Relaxed structures from a DFT study of NEtMe2 adsorbed on hydroxylated α-Al2O3(0001), with 15.3 bridging OH per nm²

They can include metastable forms and reference structures, such as a clean host or a free molecule. Learned potentials proposed many of the starting structures, and made any amorphous part.

The free adsorbate (C4H11N), relaxed in r2SCAN+rVV10:
16
C4H11N
C -1.912 -0.072 -0.606
C -0.604 0.66 -0.364
N 0.545 -0.229 -0.238
C 1.773 0.542 -0.196
C 0.449 -1.078 0.935
H -1.814 -0.759 -1.448
H -2.702 0.645 -0.836
H -2.235 -0.641 0.266
H -0.403 1.324 -1.209
H -0.697 1.308 0.531
H 2.63 -0.131 -0.149
H 1.861 1.148 -1.099
H 1.82 1.218 0.678
H 0.377 -0.495 1.872
H -0.422 -1.728 0.868
H 1.335 -1.711 0.997

A slab (Al49C4H32NO84), relaxed in r2SCAN+rVV10 with the first 35 atoms held:
170
Lattice="12.5758 0 0 -6.2879 10.891 0 0 0 28" pbc="T T F"
Al 0.001 0 5
Al 8.085 1.556 5
Al 3.594 3.112 5
Al -0.897 4.668 5
Al 7.187 6.224 5
Al 2.696 7.78 5
Al -1.796 9.335 5
O 11.002 0.59 5.137
O 1.299 1.069 5.137
O 3.871 1.453 5.137
O 6.511 2.146 5.137
O 9.383 2.625 5.137
O -0.621 3.009 5.137
O 2.019 3.702 5.137
O 4.892 4.181 5.137
O 7.464 4.565 5.137
O -2.472 5.258 5.137
O 0.401 5.737 5.137
O 2.972 6.121 5.137
O 5.612 6.814 5.137
O -4.091 7.293 5.137
O -1.519 7.677 5.137
O 1.121 8.369 5.137
O 3.994 8.848 5.137
O 6.565 9.233 5.137
O -3.37 9.925 5.137
O -0.498 10.404 5.137
O 2.074 10.789 5.137
Al 5.391 1.038 6.002
Al 0.899 2.594 6.002
Al 8.984 4.149 6.002
Al 4.492 5.705 6.002
Al 0.001 7.261 6.002
Al -4.49 8.817 6.002
Al 3.594 10.373 6.002
Al 2.695 0.519 6.281
Al 10.78 2.075 6.28
Al 6.288 3.631 6.281
Al 1.798 5.187 6.281
Al -2.694 6.743 6.28
Al 5.391 8.299 6.281
Al 0.899 9.854 6.281
O 4.275 0.065 7.281
O 6.789 0.559 7.278
O 9.597 0.933 7.279
O -0.218 1.622 7.279
O 2.297 2.116 7.277
O 5.106 2.489 7.279
O 7.868 3.177 7.281
O 10.382 3.671 7.278
O 0.615 4.045 7.279
O 3.378 4.733 7.281
O 5.891 5.227 7.279
O 8.7 5.6 7.279
O -1.114 6.289 7.28
O 1.4 6.783 7.279
O 4.208 7.156 7.28
O 6.97 7.844 7.281
O -3.092 8.338 7.278
O -0.283 8.712 7.279
O 2.479 9.4 7.281
O 4.992 9.895 7.279
O -4.775 10.267 7.278
Al -0.896 4.666 8.15
Al 0.002 0 8.151
Al 8.085 1.554 8.15
Al 3.594 3.11 8.154
Al 7.188 6.222 8.152
Al 2.697 7.778 8.151
Al -1.795 9.334 8.15
Al 5.385 1.039 8.613
Al 0.897 2.594 8.61
Al 8.98 4.15 8.611
Al 4.49 5.705 8.613
Al -0.001 7.262 8.611
Al -4.494 8.818 8.611
Al 3.591 10.373 8.611
O 8.361 0.121 9.465
O 11.184 0.476 9.47
O 1.107 0.963 9.456
O 3.867 1.676 9.463
O 6.694 2.034 9.469
O 9.197 2.521 9.466
O -0.622 3.233 9.465
O 2.203 3.592 9.467
O 4.705 4.076 9.469
O 7.462 4.789 9.465
O -2.288 5.146 9.467
O 0.214 5.633 9.467
O 2.971 6.344 9.465
O 5.796 6.702 9.471
O 8.298 7.188 9.466
O -1.52 7.9 9.462
O 1.305 8.257 9.47
O 3.806 8.744 9.466
O 6.564 9.454 9.464
O -3.189 9.811 9.47
O -0.683 10.299 9.464
Al 2.687 0.513 10.394
Al 10.781 2.072 10.384
Al 6.289 3.631 10.387
Al 1.799 5.183 10.386
Al -2.694 6.742 10.382
Al 5.39 8.298 10.385
Al 0.9 9.853 10.386
Al 12.561 0.016 10.722
Al 8.062 1.576 10.72
Al 3.572 3.125 10.727
Al -0.921 4.689 10.719
Al 7.165 6.247 10.724
Al 2.673 7.799 10.722
Al -1.818 9.358 10.719
O 6.941 0.442 11.613
H 4.819 0.613 11.643
O 9.603 1.102 11.573
O -0.422 1.546 11.625
O 2.43 2.004 11.582
H 0.34 2.153 11.623
O 5.116 2.653 11.568
O 7.664 3.098 11.63
O -2.046 3.556 11.609
H 8.416 3.714 11.648
O 0.617 4.216 11.576
O 3.171 4.649 11.634
O 6.042 5.112 11.613
O 8.707 5.768 11.569
O -1.32 6.21 11.628
O 1.552 6.665 11.614
H -0.567 6.825 11.648
O 4.215 7.324 11.57
O 6.766 7.77 11.633
O -2.937 8.219 11.609
O -0.277 8.879 11.569
O 2.273 9.32 11.63
O 5.143 9.777 11.613
O -4.773 10.46 11.59
O -2.215 10.88 11.62
H 3.925 5.262 11.653
H 7.514 8.392 11.659
H 3.028 9.933 11.652
H 7.348 0.151 12.432
H -1.641 3.272 12.431
H 6.443 4.822 12.435
H 1.963 6.378 12.433
H -2.527 7.912 12.422
H 5.568 9.479 12.421
H 9.751 1.394 12.472
H 2.69 1.689 12.451
H 5.281 2.905 12.476
H 0.772 4.517 12.471
H 8.874 6.035 12.472
H 4.379 7.599 12.471
H -0.115 9.147 12.473
H -4.649 10.831 12.481
H -2.834 9.708 13.696
H 0.433 2.343 13.965
H 12.193 0.182 14.067
N 1.621 0.671 14.342
H 2.122 2.711 14.343
H 6.961 9.683 14.366
C 1.279 2.065 14.596
C -5.817 10.718 14.647
C -2.976 9.788 14.775
H 3.589 1.018 14.868
C 2.808 0.289 15.11
H -3.662 9.008 15.107
H -2.019 9.615 15.27
H 1.013 2.237 15.653
H -6.076 10.747 15.719
H 2.607 0.381 16.194

A slab (Al49C4H32NO84), relaxed in r2SCAN+rVV10 with the first 35 atoms held:
170
Lattice="12.5758 0 0 -6.2879 10.891 0 0 0 28" pbc="T T F"
Al 0.001 0 5
Al 8.085 1.556 5
Al 3.594 3.112 5
Al -0.897 4.668 5
Al 7.187 6.224 5
Al 2.696 7.78 5
Al -1.796 9.335 5
O 11.002 0.59 5.137
O 1.299 1.069 5.137
O 3.871 1.453 5.137
O 6.511 2.146 5.137
O 9.383 2.625 5.137
O -0.621 3.009 5.137
O 2.019 3.702 5.137
O 4.892 4.181 5.137
O 7.464 4.565 5.137
O -2.472 5.258 5.137
O 0.401 5.737 5.137
O 2.972 6.121 5.137
O 5.612 6.814 5.137
O -4.091 7.293 5.137
O -1.519 7.677 5.137
O 1.121 8.369 5.137
O 3.994 8.848 5.137
O 6.565 9.233 5.137
O -3.37 9.925 5.137
O -0.498 10.404 5.137
O 2.074 10.789 5.137
Al 5.391 1.038 6.002
Al 0.899 2.594 6.002
Al 8.984 4.149 6.002
Al 4.492 5.705 6.002
Al 0.001 7.261 6.002
Al -4.49 8.817 6.002
Al 3.594 10.373 6.002
Al 2.695 0.519 6.281
Al 10.78 2.075 6.28
Al 6.288 3.631 6.282
Al 1.798 5.187 6.281
Al -2.694 6.742 6.28
Al 5.391 8.299 6.281
Al 0.899 9.854 6.28
O 4.275 0.065 7.281
O 6.789 0.559 7.278
O 9.597 0.933 7.279
O -0.218 1.622 7.278
O 2.298 2.116 7.277
O 5.106 2.489 7.28
O 7.868 3.177 7.282
O 10.381 3.671 7.278
O 0.615 4.045 7.278
O 3.378 4.733 7.281
O 5.891 5.227 7.28
O 8.699 5.6 7.28
O -1.114 6.289 7.28
O 1.4 6.782 7.279
O 4.209 7.156 7.28
O 6.97 7.844 7.281
O -3.092 8.338 7.278
O -0.283 8.712 7.279
O 2.479 9.4 7.281
O 4.992 9.894 7.279
O -4.775 10.266 7.277
Al -0.896 4.666 8.15
Al -1.795 9.333 8.15
Al 0.002 0 8.15
Al 8.085 1.554 8.151
Al 3.594 3.111 8.155
Al 7.187 6.222 8.152
Al 2.697 7.778 8.151
Al 5.385 1.039 8.612
Al 0.897 2.594 8.611
Al 8.979 4.15 8.611
Al 4.49 5.705 8.613
Al -0.001 7.262 8.611
Al -4.494 8.818 8.611
Al 3.592 10.373 8.611
O 8.361 0.121 9.464
O 11.184 0.476 9.469
O 1.108 0.96 9.453
O 3.867 1.676 9.464
O 6.694 2.033 9.47
O 9.196 2.521 9.466
O -0.622 3.234 9.463
O 2.203 3.593 9.466
O 4.704 4.076 9.47
O 7.462 4.789 9.466
O -2.289 5.146 9.468
O 0.214 5.633 9.467
O 2.972 6.344 9.466
O 5.796 6.702 9.472
O 8.298 7.188 9.466
O -1.519 7.9 9.462
O 1.306 8.257 9.469
O 3.807 8.744 9.467
O 6.565 9.454 9.465
O -3.188 9.81 9.468
O -0.682 10.299 9.464
Al 2.688 0.513 10.391
Al 10.781 2.072 10.383
Al 6.287 3.63 10.388
Al 1.799 5.183 10.386
Al -2.694 6.742 10.382
Al 5.391 8.299 10.387
Al 0.901 9.853 10.384
Al 12.562 0.018 10.721
Al 8.062 1.577 10.722
Al 3.567 3.123 10.73
Al -0.922 4.689 10.72
Al 7.165 6.247 10.725
Al 2.674 7.799 10.722
Al -1.816 9.357 10.719
O 6.943 0.441 11.615
H 4.818 0.616 11.627
O 9.604 1.101 11.572
O -0.42 1.548 11.62
O 2.418 2.002 11.575
H 0.34 2.156 11.629
O 5.113 2.653 11.57
O 7.663 3.098 11.63
O -2.045 3.555 11.611
H 8.416 3.713 11.649
O 0.617 4.217 11.574
O 3.17 4.648 11.636
O 6.042 5.112 11.615
O 8.707 5.768 11.568
O -1.32 6.211 11.629
O 1.553 6.665 11.614
H -0.566 6.824 11.645
O 4.215 7.324 11.571
O 6.767 7.769 11.634
O -2.937 8.221 11.611
O -0.275 8.877 11.567
O 2.274 9.32 11.63
O 5.144 9.779 11.612
O -4.771 10.455 11.587
O -2.212 10.88 11.617
H 3.926 5.26 11.653
H 7.514 8.392 11.656
H 3.028 9.933 11.652
H 7.358 0.146 12.429
H -1.634 3.265 12.429
H 6.446 4.82 12.436
H 1.964 6.376 12.432
H -2.523 7.911 12.42
H 5.558 9.489 12.429
H 9.759 1.383 12.473
H 2.626 1.695 12.462
H 5.269 2.918 12.476
H 0.772 4.51 12.471
H 8.874 6.032 12.472
H 4.379 7.599 12.473
H -0.098 9.138 12.469
H -4.599 10.805 12.475
H 12.198 0.428 13.762
H -2.723 9.782 13.922
H 4.3 1.073 14.011
H -4.386 9.322 14.259
N 2.323 0.495 14.356
H 3.207 2.397 14.476
C -3.581 9.992 14.56
C 3.466 1.35 14.658
C 12.459 0.19 14.795
H 6.231 9.998 14.915
H 1.053 1.961 15.068
C 1.178 0.881 15.184
H 11.651 0.54 15.44
H -3.321 9.792 15.613
H 3.785 1.254 15.71
H 1.408 0.698 16.251

A slab (Al49C4H32NO84), relaxed in r2SCAN+rVV10 with the first 35 atoms held:
170
Lattice="12.5758 0 0 -6.2879 10.891 0 0 0 28" pbc="T T F"
Al 0.001 0 5
Al 8.085 1.556 5
Al 3.594 3.112 5
Al -0.897 4.668 5
Al 7.187 6.224 5
Al 2.696 7.78 5
Al -1.796 9.335 5
O 11.002 0.59 5.137
O 1.299 1.069 5.137
O 3.871 1.453 5.137
O 6.511 2.146 5.137
O 9.383 2.625 5.137
O -0.621 3.009 5.137
O 2.019 3.702 5.137
O 4.892 4.181 5.137
O 7.464 4.565 5.137
O -2.472 5.258 5.137
O 0.401 5.737 5.137
O 2.972 6.121 5.137
O 5.612 6.814 5.137
O -4.091 7.293 5.137
O -1.519 7.677 5.137
O 1.121 8.369 5.137
O 3.994 8.848 5.137
O 6.565 9.233 5.137
O -3.37 9.925 5.137
O -0.498 10.404 5.137
O 2.074 10.789 5.137
Al 5.391 1.038 6.002
Al 0.899 2.594 6.002
Al 8.984 4.149 6.002
Al 4.492 5.705 6.002
Al 0.001 7.261 6.002
Al -4.49 8.817 6.002
Al 3.594 10.373 6.002
Al 2.696 0.519 6.28
Al 10.78 2.075 6.281
Al 6.289 3.631 6.281
Al 1.797 5.187 6.281
Al -2.694 6.742 6.28
Al 5.39 8.298 6.281
Al 0.899 9.854 6.281
O 4.276 0.065 7.281
O 6.789 0.559 7.278
O 9.598 0.933 7.28
O -0.216 1.62 7.28
O 2.298 2.115 7.278
O 5.107 2.489 7.279
O 7.868 3.177 7.281
O 10.381 3.671 7.277
O 0.615 4.044 7.278
O 3.377 4.733 7.281
O 5.89 5.227 7.278
O 8.699 5.601 7.279
O -1.116 6.29 7.279
O 1.399 6.783 7.278
O 4.208 7.157 7.28
O 6.97 7.845 7.281
O -3.092 8.339 7.279
O -0.283 8.713 7.279
O 2.479 9.4 7.282
O 4.992 9.894 7.28
O -4.774 10.268 7.28
Al -1.794 9.334 8.149
Al 0.002 -0.001 8.152
Al 8.087 1.555 8.15
Al 3.595 3.11 8.151
Al -0.898 4.667 8.151
Al 7.187 6.222 8.15
Al 2.696 7.777 8.154
Al 5.388 1.038 8.61
Al 0.895 2.596 8.611
Al 8.981 4.15 8.611
Al 4.486 5.707 8.613
Al -0.002 7.261 8.61
Al -4.494 8.818 8.611
Al 3.591 10.373 8.612
O 8.361 0.12 9.465
O 11.186 0.478 9.471
O 1.113 0.967 9.467
O 3.871 1.677 9.462
O 6.695 2.033 9.469
O 9.195 2.52 9.465
O -0.626 3.23 9.459
O 2.204 3.587 9.469
O 4.707 4.076 9.465
O 7.463 4.789 9.464
O -2.29 5.144 9.467
O 0.21 5.631 9.458
O 2.968 6.343 9.465
O 5.795 6.702 9.469
O 8.298 7.189 9.466
O -1.52 7.901 9.464
O 1.303 8.257 9.47
O 3.807 8.744 9.469
O 6.564 9.458 9.465
O -3.187 9.814 9.468
O -0.684 10.3 9.466
Al 2.698 0.52 10.381
Al 10.779 2.076 10.385
Al 6.29 3.63 10.384
Al 1.787 5.179 10.396
Al -2.694 6.738 10.383
Al 5.391 8.3 10.387
Al 0.901 9.851 10.386
Al 12.556 0.026 10.724
Al 8.063 1.576 10.721
Al 3.572 3.136 10.722
Al -0.911 4.683 10.723
Al 7.163 6.245 10.721
Al 2.672 7.793 10.728
Al -1.819 9.354 10.719
O 6.942 0.442 11.615
H 4.83 0.597 11.643
O 9.604 1.1 11.569
O -0.42 1.55 11.633
O 2.463 1.994 11.62
H 0.321 2.181 11.647
O 5.115 2.655 11.568
O 7.664 3.098 11.629
O -2.05 3.557 11.605
H 8.419 3.711 11.648
O 0.62 4.224 11.571
O 3.178 4.659 11.625
O 6.043 5.11 11.613
H 3.927 5.279 11.636
O 8.704 5.769 11.572
O -1.322 6.211 11.623
O 1.539 6.668 11.601
H -0.563 6.818 11.621
O 4.217 7.324 11.57
O 6.765 7.767 11.63
O -2.941 8.222 11.612
H 7.519 8.381 11.649
O -0.28 8.884 11.576
O 2.273 9.319 11.632
O 5.146 9.782 11.614
H 3.028 9.932 11.65
O -4.766 10.438 11.569
O -2.215 10.877 11.628
H 7.355 0.151 12.431
H 2.911 1.677 12.408
H -1.648 3.278 12.43
H 6.454 4.819 12.43
H 1.87 6.341 12.44
H -2.529 7.933 12.43
H 5.551 9.489 12.434
H 9.769 1.372 12.471
H 5.287 2.922 12.47
H 0.767 4.513 12.495
H 8.86 6.058 12.47
H 4.381 7.585 12.476
H -0.13 9.19 12.47
H -4.6 10.71 12.471
H 0.048 7.195 13.681
H 1.789 2.846 14.071
H -0.459 3.192 14.267
H 2.949 4.159 14.269
N 0.942 4.728 14.35
H -1.156 4.821 14.344
C 1.997 3.762 14.624
C -0.357 4.182 14.72
H 2.215 6.32 14.693
C 0.204 7.081 14.754
C 1.226 5.992 15.031
H -0.757 6.867 15.224
H 0.565 8.029 15.157
H 2.073 3.527 15.699
H -0.467 4.069 15.813
H 1.308 5.822 16.121

A slab (Al49C4H32NO84), relaxed in r2SCAN+rVV10 with the first 35 atoms held:
170
Lattice="12.5758 0 0 -6.2879 10.891 0 0 0 28" pbc="T T F"
Al 0.001 0 5
Al 8.085 1.556 5
Al 3.594 3.112 5
Al -0.897 4.668 5
Al 7.187 6.224 5
Al 2.696 7.78 5
Al -1.796 9.335 5
O 11.002 0.59 5.137
O 1.299 1.069 5.137
O 3.871 1.453 5.137
O 6.511 2.146 5.137
O 9.383 2.625 5.137
O -0.621 3.009 5.137
O 2.019 3.702 5.137
O 4.892 4.181 5.137
O 7.464 4.565 5.137
O -2.472 5.258 5.137
O 0.401 5.737 5.137
O 2.972 6.121 5.137
O 5.612 6.814 5.137
O -4.091 7.293 5.137
O -1.519 7.677 5.137
O 1.121 8.369 5.137
O 3.994 8.848 5.137
O 6.565 9.233 5.137
O -3.37 9.925 5.137
O -0.498 10.404 5.137
O 2.074 10.789 5.137
Al 5.391 1.038 6.002
Al 0.899 2.594 6.002
Al 8.984 4.149 6.002
Al 4.492 5.705 6.002
Al 0.001 7.261 6.002
Al -4.49 8.817 6.002
Al 3.594 10.373 6.002
Al 2.696 0.519 6.28
Al 10.78 2.075 6.281
Al 6.289 3.631 6.281
Al 1.797 5.187 6.281
Al -2.694 6.743 6.28
Al 5.39 8.298 6.282
Al 0.899 9.854 6.281
O 4.276 0.066 7.28
O 6.79 0.559 7.278
O 9.599 0.933 7.28
O -0.216 1.621 7.282
O 2.298 2.114 7.278
O 5.107 2.489 7.279
O 7.869 3.177 7.281
O 10.383 3.671 7.279
O 0.615 4.043 7.278
O 3.377 4.733 7.28
O 5.891 5.227 7.278
O 8.699 5.601 7.279
O -1.116 6.29 7.278
O 1.399 6.784 7.278
O 4.208 7.157 7.28
O 6.97 7.845 7.281
O -3.092 8.339 7.279
O -0.283 8.713 7.278
O 2.48 9.401 7.281
O 4.992 9.894 7.28
O -4.775 10.268 7.28
Al 3.594 3.11 8.149
Al -1.794 9.335 8.149
Al 8.087 1.554 8.151
Al -0.896 4.668 8.151
Al 7.188 6.222 8.151
Al 2.696 7.779 8.156
Al -6.286 10.89 8.152
Al 5.389 1.039 8.61
Al 0.896 2.594 8.611
Al 8.982 4.15 8.611
Al 4.488 5.707 8.612
Al 0 7.261 8.61
Al -4.494 8.818 8.611
Al 3.592 10.372 8.613
O 8.362 0.121 9.466
O 11.186 0.478 9.471
O 1.112 0.965 9.467
O 3.87 1.677 9.463
O 6.696 2.034 9.469
O 9.198 2.521 9.467
O -0.621 3.231 9.467
O 2.202 3.587 9.468
O 4.709 4.075 9.463
O 7.463 4.789 9.464
O -2.29 5.144 9.469
O 0.209 5.627 9.453
O 2.969 6.344 9.462
O 5.796 6.701 9.47
O 8.299 7.189 9.467
O -1.519 7.902 9.465
O 1.304 8.261 9.466
O 3.805 8.744 9.47
O 6.564 9.456 9.465
O -3.187 9.814 9.468
O -0.684 10.302 9.466
Al 2.696 0.52 10.383
Al 10.782 2.075 10.388
Al 6.291 3.63 10.383
Al 1.792 5.184 10.388
Al -2.693 6.74 10.384
Al 5.389 8.297 10.387
Al 0.901 9.851 10.385
Al 12.554 0.022 10.724
Al 8.065 1.577 10.722
Al 3.574 3.135 10.718
Al -0.915 4.686 10.722
Al 7.165 6.245 10.723
Al 2.667 7.788 10.734
Al -1.82 9.358 10.718
O 6.946 0.443 11.616
H 4.822 0.604 11.645
O 9.605 1.101 11.571
O -0.419 1.544 11.634
O 2.453 2 11.613
O 5.116 2.653 11.566
O 7.664 3.098 11.629
O -2.041 3.556 11.616
H 8.419 3.711 11.65
O 0.619 4.229 11.589
O 3.178 4.656 11.614
O 6.046 5.109 11.617
H 3.916 5.288 11.629
O 8.708 5.769 11.571
O -1.316 6.215 11.62
O 1.521 6.666 11.571
H -0.553 6.82 11.607
O 4.218 7.32 11.566
O 6.765 7.766 11.63
O -2.94 8.223 11.613
H 7.518 8.38 11.649
O -0.282 8.894 11.579
O 2.272 9.315 11.637
O 5.143 9.779 11.614
O -4.767 10.436 11.568
O -2.219 10.88 11.628
H 0.331 2.163 11.659
H 3.03 9.925 11.653
H 7.365 0.152 12.43
H 2.865 1.694 12.424
H -1.622 3.266 12.43
H 6.465 4.812 12.428
H -2.527 7.934 12.43
H 5.547 9.486 12.435
H 9.77 1.374 12.473
H 5.293 2.915 12.469
H 0.795 4.599 12.462
H 8.869 6.046 12.472
H 1.693 6.357 12.471
H 4.376 7.574 12.474
H -0.142 9.226 12.465
H -4.599 10.699 12.473
H -0.181 7.394 13.717
H 2.704 3.736 13.936
H 3.609 5.868 14.043
N 1.591 5.448 14.333
H 2.605 7.296 14.337
H 1.02 3.428 14.375
C 1.894 4.045 14.595
C 2.771 6.256 14.625
C -0.028 7.286 14.791
H -0.385 5.177 14.867
C 0.424 5.872 15.109
H 0.693 8.036 15.122
H -0.972 7.493 15.299
H 2.183 3.879 15.647
H 3.034 6.225 15.696
H 0.627 5.768 16.191

A slab (Al49C4H32NO84), relaxed in r2SCAN+rVV10 with the first 35 atoms held:
170
Lattice="12.5758 0 0 -6.2879 10.891 0 0 0 28" pbc="T T F"
Al 0.001 0 5
Al 8.085 1.556 5
Al 3.594 3.112 5
Al -0.897 4.668 5
Al 7.187 6.224 5
Al 2.696 7.78 5
Al -1.796 9.335 5
O 11.002 0.59 5.137
O 1.299 1.069 5.137
O 3.871 1.453 5.137
O 6.511 2.146 5.137
O 9.383 2.625 5.137
O -0.621 3.009 5.137
O 2.019 3.702 5.137
O 4.892 4.181 5.137
O 7.464 4.565 5.137
O -2.472 5.258 5.137
O 0.401 5.737 5.137
O 2.972 6.121 5.137
O 5.612 6.814 5.137
O -4.091 7.293 5.137
O -1.519 7.677 5.137
O 1.121 8.369 5.137
O 3.994 8.848 5.137
O 6.565 9.233 5.137
O -3.37 9.925 5.137
O -0.498 10.404 5.137
O 2.074 10.789 5.137
Al 5.391 1.038 6.002
Al 0.899 2.594 6.002
Al 8.984 4.149 6.002
Al 4.492 5.705 6.002
Al 0.001 7.261 6.002
Al -4.49 8.817 6.002
Al 3.594 10.373 6.002
Al 2.696 0.519 6.281
Al 10.78 2.075 6.281
Al 6.289 3.631 6.281
Al 1.797 5.187 6.281
Al -2.694 6.743 6.281
Al 5.39 8.299 6.281
Al 0.899 9.854 6.281
O 4.276 0.065 7.281
O 6.789 0.559 7.279
O 9.598 0.933 7.279
O -0.216 1.621 7.28
O 2.298 2.115 7.278
O 5.107 2.489 7.279
O 7.868 3.177 7.281
O 10.381 3.671 7.277
O 0.615 4.045 7.277
O 3.377 4.733 7.281
O 5.891 5.227 7.278
O 8.699 5.601 7.279
O -1.115 6.289 7.28
O 1.399 6.782 7.279
O 4.208 7.156 7.279
O 6.97 7.845 7.28
O -3.092 8.339 7.278
O -0.283 8.712 7.279
O 2.478 9.4 7.281
O 4.992 9.894 7.278
O -4.775 10.268 7.279
Al -0.897 4.666 8.149
Al 7.188 6.223 8.15
Al 8.086 1.554 8.152
Al 3.595 3.11 8.151
Al 2.696 7.778 8.152
Al -1.795 9.334 8.152
Al -6.287 10.889 8.151
Al 5.388 1.038 8.613
Al 0.897 2.594 8.611
Al 8.98 4.15 8.611
Al 4.488 5.706 8.612
Al -0.003 7.261 8.612
Al -4.494 8.818 8.611
Al 3.59 10.373 8.612
O 8.36 0.12 9.465
O 11.186 0.477 9.467
O 1.112 0.965 9.467
O 3.869 1.676 9.464
O 6.694 2.034 9.471
O 9.195 2.519 9.465
O -0.623 3.232 9.458
O 2.204 3.589 9.467
O 4.706 4.076 9.467
O 7.462 4.788 9.465
O -2.29 5.146 9.468
O 0.214 5.631 9.464
O 2.97 6.344 9.464
O 5.795 6.702 9.467
O 8.298 7.189 9.465
O -1.522 7.9 9.464
O 1.304 8.256 9.469
O 3.806 8.743 9.467
O 6.563 9.456 9.464
O -3.187 9.813 9.469
O -0.684 10.299 9.468
Al 2.696 0.517 10.388
Al 10.78 2.073 10.382
Al 6.289 3.629 10.388
Al 1.798 5.184 10.387
Al -2.695 6.741 10.387
Al 5.389 8.298 10.387
Al 0.9 9.852 10.389
Al 12.554 0.021 10.723
Al 8.064 1.576 10.725
Al 3.572 3.131 10.723
Al -0.918 4.686 10.717
Al 7.161 6.244 10.719
Al 2.671 7.798 10.724
Al -1.819 9.355 10.724
O 6.939 0.443 11.613
O 9.606 1.1 11.568
O -0.423 1.543 11.628
O 2.447 1.999 11.611
H 0.329 2.159 11.646
O 5.113 2.655 11.569
O 7.664 3.098 11.633
O -2.046 3.555 11.596
O 0.622 4.205 11.56
O 3.17 4.652 11.629
O 6.04 5.111 11.611
O 8.7 5.775 11.575
O -1.318 6.209 11.622
O 1.545 6.664 11.61
H -0.566 6.825 11.645
O 4.213 7.322 11.568
O 6.762 7.765 11.628
O -2.943 8.222 11.613
H 7.514 8.382 11.648
O -0.278 8.877 11.57
O 2.271 9.319 11.63
O 5.14 9.779 11.61
O -4.769 10.434 11.568
O -2.22 10.876 11.63
H 4.822 0.599 11.652
H 8.417 3.714 11.651
H 3.922 5.268 11.652
H 3.025 9.933 11.651
H 7.335 0.155 12.438
H 2.845 1.712 12.437
H -1.665 3.262 12.427
H 6.441 4.826 12.435
H 1.933 6.377 12.44
H -2.548 7.941 12.442
H 5.534 9.494 12.438
H 9.784 1.353 12.474
H 5.277 2.918 12.474
H 0.793 4.44 12.472
H 8.832 6.081 12.472
H 4.381 7.578 12.474
H -0.11 9.132 12.477
H -4.6 10.69 12.474
H -2.385 5.054 13.678
H 0.001 5.547 14.054
H 9.18 2.868 14.291
H 10.933 2.782 14.499
H -1.622 7.3 14.582
C -2.517 4.774 14.737
C 10.022 3.26 14.869
H 0.029 4.054 15.04
C -0.153 5.129 15.068
H 9.094 5.173 15.066
N -1.49 5.411 15.562
C -1.7 6.846 15.59
H 0.585 5.575 15.736
H 9.898 2.965 15.913
H -2.687 7.072 15.994
H -0.95 7.318 16.227
